Relaxed surfaces of BiScTeO6 (P-31c)

Miller indices refer to the conventional cell with roughly a = 5.4 Å, c = 9.9 Å. A slab's termination, or an adsorbate's site, needn't be the most stable one. Unless it was free, the lattice is the bulk crystal's, which may come from another functional.

A (0001) slab (8 Bi, 48 O, 8 Sc and 8 Te atoms), relaxed in r2SCAN:
72
Lattice="5.3569 0 0 0 9.2785 0 0 0 34.4805" pbc="T T F"
Bi 0.187 8.89 7.957
O 1.958 2.69 8.674
O 4.789 4.817 8.739
O 1.32 6.88 8.744
O 4.477 1.355 8.854
O 1.987 0.039 8.998
O 4.247 7.599 9.003
Sc 0.195 3.146 9.6
Te 2.79 1.573 9.922
Te 5.301 6.173 9.901
Sc 2.558 7.698 10.252
O 3.799 2.901 10.847
O 0.908 4.791 10.83
O 1.227 1.827 11.004
O 3.692 6.108 10.993
O 3.39 0.14 11.089
O 0.691 7.518 11.133
Bi 2.716 4.454 12.288
Bi 0.014 0.178 12.419
O 1.934 6.369 13.642
O 4.676 4.502 13.659
O 4.356 7.75 13.695
O 4.359 1.775 13.79
O 1.536 2.87 13.766
O 1.962 9.177 13.781
Sc 0.087 6.184 14.638
Te 5.316 3.096 14.83
Te 2.743 7.72 14.769
Sc 2.613 1.54 14.953
O 0.729 4.544 15.824
O 3.692 6.399 15.803
O 1.16 7.522 15.838
O 0.769 1.734 15.946
O 3.698 3.1 15.899
O 3.405 9.139 15.922
Bi 2.7 4.769 17.208
Bi 5.336 9.149 17.273
O 1.91 2.906 18.534
O 4.337 1.539 18.581
O 4.631 4.779 18.558
O 1.518 6.396 18.643
O 1.949 0.095 18.656
O 4.344 7.519 18.678
Sc 0.066 3.099 19.527
Te 2.72 1.543 19.651
Te 5.292 6.198 19.711
Sc 2.592 7.733 19.842
O 1.142 1.769 20.714
O 3.676 2.865 20.69
O 0.716 4.741 20.699
O 3.359 0.137 20.821
O 3.68 6.167 20.786
O 0.745 7.549 20.838
Bi 2.664 4.461 22.061
Bi 5.319 0.185 22.192
O 1.988 6.4 23.347
O 4.646 4.5 23.392
O 1.451 2.812 23.477
O 4.343 7.809 23.488
O 4.236 1.738 23.633
O 1.77 9.127 23.65
Sc 0.12 6.22 24.229
Te 5.245 3.066 24.559
Te 2.734 7.745 24.579
Sc 2.484 1.493 24.881
O 0.692 4.6 25.483
O 3.788 6.318 25.477
O 3.559 3.284 25.626
O 1.358 7.038 25.736
O 3.246 9.1 25.742
O 0.721 1.949 25.807
Bi 2.491 5.028 26.523

A (0001) slab (4 Bi, 24 O, 4 Sc and 4 Te atoms), relaxed in r2SCAN with the first 18 atoms held:
36
Lattice="5.3569 0 0 -2.6785 4.6392 0 0 0 33.1087" pbc="T T F"
Bi 0 0 12.345
O -0.881 1.753 13.717
O 1.601 3 13.717
O -0.72 4.526 13.717
Sc 2.678 1.546 14.793
Te 0 3.093 14.793
O 0.881 1.753 15.868
O -1.601 3 15.868
O 0.72 4.526 15.868
Bi 0 0 17.24
O 1.959 0.113 18.612
O 4.28 1.64 18.612
O 1.797 2.886 18.612
Te 2.678 1.546 19.688
Sc 0 3.093 19.688
O 3.398 0.113 20.764
O 1.077 1.64 20.764
O 3.56 2.886 20.764
Bi 0 0 7.556
O -0.802 1.592 8.59
O 1.701 3.149 8.59
O -0.899 4.537 8.59
Sc 0 3.093 9.786
Te 2.678 1.546 9.929
O 3.411 0.057 10.943
O 1.023 1.657 10.943
O 3.602 2.925 10.943
Bi 0 0 22.229
O -0.86 1.717 23.225
O 1.622 3.036 23.225
O -0.762 4.525 23.225
Te 0 3.093 24.43
Sc 2.678 1.546 24.561
O 0.88 1.745 25.34
O -1.607 3.005 25.34
O 0.727 4.528 25.34

A (10-12) slab (8 Bi, 48 O, 8 Sc and 8 Te atoms), relaxed in r2SCAN:
72
Lattice="5.3569 0 0 0 13.4885 0 0 0 27.4688" pbc="T T F"
O 4.151 3.526 7.566
O 1.54 9.904 7.643
O 0.707 12.82 7.842
O 3.303 6.077 7.99
O 1.722 2.754 8.195
Sc 5.353 11.081 8.259
Te 2.717 4.372 8.415
O 4.192 9.203 8.402
Bi 2.419 0.164 8.578
Bi 5.33 7.139 8.713
O 3.386 11.618 8.886
O 1.012 5.049 9.004
Sc 5.327 3.16 9.158
Te 2.579 9.854 9.197
O 1.889 8.088 9.611
O 4.759 1.259 9.692
O 0.998 10.724 10.043
O 3.532 4.074 10.094
O 1.763 0.197 10.68
O 4.64 6.911 10.779
O 3.385 9.712 10.949
O 0.854 2.838 11.119
Te 0.136 1.055 11.41
Sc 2.779 7.765 11.451
O 4.666 12.796 11.696
O 1.714 5.953 11.86
Bi 0.05 10.58 12.073
Bi 2.641 3.775 12.193
O 3.918 1.701 12.317
O 1.039 8.395 12.393
Sc 2.83 13.402 12.519
Te 0.116 6.725 12.601
O 4.676 5.016 12.928
O 1.938 11.559 13.034
O 1.113 0.957 13.051
O 3.9 7.634 13.167
O 4.135 10.492 14.301
O 1.566 3.681 14.418
O 0.741 6.567 14.434
O 3.359 13.11 14.541
Sc 5.205 4.725 14.95
Te 2.563 11.402 14.868
O 1.64 9.731 15.076
O 4.118 2.937 15.152
Bi 0.038 0.863 15.276
Bi 2.629 7.546 15.395
O 0.964 12.174 15.609
O 3.369 5.331 15.773
Sc 5.256 10.362 16.017
Te 2.543 3.583 16.058
O 1.825 1.801 16.349
O 4.651 8.415 16.52
O 3.395 11.215 16.69
O 0.915 4.441 16.788
O 4.503 0.564 17.375
O 1.68 7.403 17.426
O 3.276 3.379 17.776
O 0.789 10.039 17.858
Sc 2.708 1.478 18.31
Te 0.1 8.273 18.272
O 1.667 13.078 18.464
O 4.649 6.509 18.583
Bi 2.706 10.987 18.756
Bi 0.259 4.474 18.891
Te 5.318 0.266 19.054
O 3.844 8.923 19.066
Sc 2.682 7.046 19.21
O 0.956 1.884 19.274
O 4.732 12.05 19.478
O 1.971 5.306 19.627
O 1.138 8.222 19.826
O 3.885 1.112 19.903

A (2-1-14) slab (12 Bi, 72 O, 12 Sc and 12 Te atoms), relaxed in r2SCAN:
108
Lattice="9.2785 0 0 0 14.5133 0 0 0 26.4934" pbc="T T F"
O 9.207 6.68 7.581
O 0.071 13.936 7.581
O 1.633 1.465 8.538
O 7.649 1.747 8.522
O 7.646 8.722 8.538
O 1.629 9.003 8.522
Bi 9.229 3.018 8.816
Sc 1.583 7.08 8.764
Bi 0.049 10.275 8.816
Sc 7.695 14.337 8.764
Te 7.93 6.914 8.919
Te 1.349 14.171 8.919
O 7.605 5.03 8.951
O 1.673 12.287 8.951
O 1.801 4.983 9.11
O 7.478 12.239 9.11
O 4.538 4.543 9.279
O 4.74 11.8 9.279
O 3.181 6.9 10.142
O 6.4 6.931 10.098
O 2.878 14.188 10.098
O 6.098 14.157 10.142
O 0.021 7.096 10.193
O 9.258 14.353 10.193
Sc 6.136 4.832 10.415
Te 3.119 4.953 10.44
Sc 3.142 12.088 10.415
Te 6.16 12.209 10.44
Bi 4.542 1.292 10.641
Bi 4.736 8.549 10.641
O 2.932 3.053 10.863
O 6.347 10.309 10.863
O 6.317 2.81 11.024
O 2.962 10.066 11.024
O 9.147 2.79 11.082
O 0.131 10.047 11.082
O 4.522 5.193 11.774
O 4.756 12.449 11.774
O 1.776 5.093 11.901
O 7.502 12.35 11.901
O 7.601 4.815 12.05
O 1.678 12.072 12.05
Sc 1.551 3.054 12.344
Sc 7.727 10.311 12.344
Te 7.676 2.936 12.368
Te 1.602 10.192 12.368
Bi 0.021 6.518 12.472
Bi 9.257 13.775 12.472
O 7.66 1.026 12.643
O 1.618 8.282 12.643
O 1.757 0.986 12.707
O 7.521 8.243 12.707
O 4.506 0.826 12.806
O 4.773 8.083 12.806
O 9.145 3.148 13.688
O 0.133 10.405 13.688
O 6.396 2.988 13.786
O 2.882 10.245 13.786
O 3.021 2.949 13.85
O 6.257 10.205 13.85
Bi 4.618 4.713 14.021
Bi 4.66 11.97 14.021
Sc 6.191 0.92 14.149
Te 3.037 1.039 14.125
Sc 3.088 8.177 14.149
Te 6.241 8.295 14.125
O 6.317 6.416 14.443
O 2.962 13.673 14.443
O 2.863 6.138 14.592
O 6.416 13.395 14.592
O 0.117 6.038 14.719
O 9.162 13.295 14.719
O 4.508 1.184 15.412
O 4.771 8.441 15.412
O 1.678 1.165 15.47
O 7.601 8.422 15.47
O 7.571 0.922 15.63
O 1.707 8.178 15.63
Bi 9.181 2.682 15.852
Bi 0.097 9.939 15.852
Te 1.521 6.278 16.054
Sc 7.782 6.399 16.078
Te 7.758 13.535 16.054
Sc 1.497 13.656 16.078
O 4.618 4.135 16.301
O 4.66 11.392 16.301
O 1.458 4.331 16.351
O 7.517 4.3 16.395
O 1.761 11.557 16.395
O 7.82 11.588 16.351
O 0.101 6.688 17.214
O 9.177 13.945 17.214
O 2.839 6.249 17.384
O 6.44 13.505 17.384
O 6.313 6.201 17.542
O 2.966 13.458 17.542
Te 5.988 4.317 17.574
Te 3.291 11.573 17.574
Bi 4.59 0.956 17.678
Sc 3.056 4.151 17.729
Bi 4.689 8.213 17.678
Sc 6.222 11.408 17.729
O 3.01 2.228 17.971
O 6.272 2.509 17.956
O 6.268 9.485 17.971
O 3.007 9.766 17.956
O 4.71 4.551 18.913
O 4.568 11.808 18.913

A (11-24) slab (12 Bi, 72 O, 12 Sc and 12 Te atoms), relaxed in r2SCAN with the first 36 atoms held:
108
Lattice="9.2785 0 0 0 14.5133 0 0 0 24.5513" pbc="T T F"
O 9.165 1.583 11.064
O 0.113 8.84 11.064
O 6.392 1.703 11.173
O 2.886 8.959 11.173
O 3 1.847 11.305
O 6.279 9.104 11.305
Sc 1.546 0.326 11.372
Te 7.732 0.326 11.372
Bi 0 3.955 11.372
O 6.279 6.062 11.44
Te 1.546 7.583 11.372
Sc 7.732 7.583 11.372
Bi 0 11.211 11.372
O 3 13.318 11.44
O 2.886 6.207 11.572
O 6.392 13.463 11.572
O 0.113 6.326 11.681
O 9.165 13.583 11.681
O 4.526 3.561 12.87
O 4.752 10.817 12.87
O 1.753 3.68 12.979
O 7.526 10.936 12.979
O 7.639 3.825 13.112
O 1.64 11.081 13.112
O 7.639 0.782 13.246
Te 3.093 2.304 13.179
Sc 6.186 2.304 13.179
Bi 4.639 5.932 13.179
O 1.64 8.039 13.246
Sc 3.093 9.56 13.179
Te 6.186 9.56 13.179
Bi 4.639 13.188 13.179
O 1.753 0.927 13.379
O 7.526 8.184 13.379
O 4.526 1.046 13.488
O 4.752 8.303 13.488
O 0.069 4.434 7.045
O 9.21 11.691 7.045
O 2.621 2.157 7.463
O 6.657 9.414 7.463
O 2.673 4.997 7.601
O 6.605 12.254 7.601
O 6.479 5.22 7.732
O 2.799 12.477 7.732
Te 1.51 3.545 7.832
Te 7.768 10.801 7.832
Sc 7.575 3.506 7.853
Sc 1.703 10.762 7.853
Bi 0.074 0.087 8.021
O 6.326 2.065 7.997
Bi 9.205 7.344 8.021
O 2.953 9.322 7.997
O 0.009 2.199 8.188
O 9.269 9.456 8.188
O 4.744 6.844 9.234
O 4.534 14.101 9.234
Bi 4.787 1.957 9.379
O 7.581 7.077 9.375
Bi 4.492 9.214 9.379
O 1.698 14.334 9.375
Sc 3.117 5.559 9.492
Te 6.195 5.607 9.539
O 1.528 7.07 9.461
Sc 6.162 12.816 9.492
Te 3.084 12.864 9.539
O 7.751 14.327 9.461
O 1.571 3.995 9.676
O 7.708 11.252 9.676
O 4.786 4.331 9.819
O 7.611 4.278 9.797
O 1.667 11.534 9.797
O 4.492 11.587 9.819
O 9.131 5.556 14.732
O 0.147 12.813 14.732
O 6.306 5.609 14.755
O 2.972 12.865 14.755
O 3.068 5.891 14.875
O 6.21 13.148 14.875
Te 7.723 4.279 15.012
Te 1.556 11.536 15.012
O 3.111 2.816 15.09
Sc 1.523 4.327 15.059
O 6.167 10.073 15.09
Sc 7.756 11.584 15.059
Bi 0.148 0.673 15.172
O 6.337 2.809 15.176
Bi 9.131 7.929 15.172
O 2.941 10.066 15.176
O 9.173 3.042 15.317
O 0.105 10.299 15.317
O 4.649 0.43 16.363
O 4.63 7.687 16.363
Bi 4.713 2.542 16.531
Bi 4.565 9.799 16.531
O 1.686 0.565 16.554
O 7.592 7.821 16.554
Te 3.129 6.342 16.719
Sc 6.343 6.381 16.698
Sc 2.936 13.637 16.698
Te 6.149 13.598 16.719
O 7.439 4.666 16.819
O 1.84 11.923 16.819
O 1.966 4.889 16.95
O 7.313 12.146 16.95
O 7.26 0.472 17.088
O 2.018 7.729 17.088
O 4.57 5.452 17.506
O 4.708 12.709 17.506
